Relaxed crystal structures

Th2PI2 (P-3m1), relaxed in vdW-DF3-opt2:
{"group": "P-3m1", "cell": {"a": 4.13, "c": 10.897}, "sites": [["Th", "2d", "1/3", "2/3", 0.1413], ["P", "1a", 0, 0, 0], ["I", "2d", "1/3", "2/3", 0.6549]]}

Zr2BCl2 (R-3m), relaxed in vdW-DF3-opt2:
{"group": "R-3m", "cell": {"a": 3.49, "c": 26.94}, "sites": [["Zr", "6c", 0, 0, 0.3811], ["B", "3a", 0, 0, 0], ["Cl", "6c", 0, 0, 0.2214]]}

Ba2Ga (Pnma), relaxed in vdW-DF3-opt2:
{"group": "Pnma", "cell": {"a": 6.831, "b": 4.512, "c": 17.048}, "sites": [["Ba", "4c", 0.6314, 0.25, 0.9079], ["Ba", "4c", 0.8738, 0.25, 0.1611], ["Ga", "4c", 0.1112, 0.25, 0.9866]]}

Ba4Cu (P-3m1), relaxed in vdW-DF3-opt2:
{"group": "P-3m1", "cell": {"a": 4.393, "c": 29.394}, "sites": [["Ba", "2c", 0, 0, 0.0699], ["Ba", "2d", "1/3", "2/3", 0.1971], ["Ba", "2d", "1/3", "2/3", 0.6812], ["Ba", "2d", "1/3", "2/3", 0.4397], ["Cu", "2d", "1/3", "2/3", 0]]}

Y2OBr2 (C2/m), relaxed in vdW-DF3-opt2:
{"group": "C2/m", "cell": {"a": 19.785, "b": 3.872, "c": 6.615, "beta": 96.72}, "sites": [["Y", "4i", 0.175, 0, 0.3804], ["Y", "4i", 0.3206, 0, 0.0977], ["O", "4i", 0.2076, 0, 0.0733], ["Br", "4i", 0.0837, 0, 0.6908], ["Br", "4i", 0.4225, 0, 0.8064]]}

Y2OBr2 (R-3m), relaxed in vdW-DF3-opt2:
{"group": "R-3m", "cell": {"a": 3.643, "c": 28.548}, "sites": [["Y", "6c", 0, 0, 0.3761], ["O", "3a", 0, 0, 0], ["Br", "6c", 0, 0, 0.2229]]}
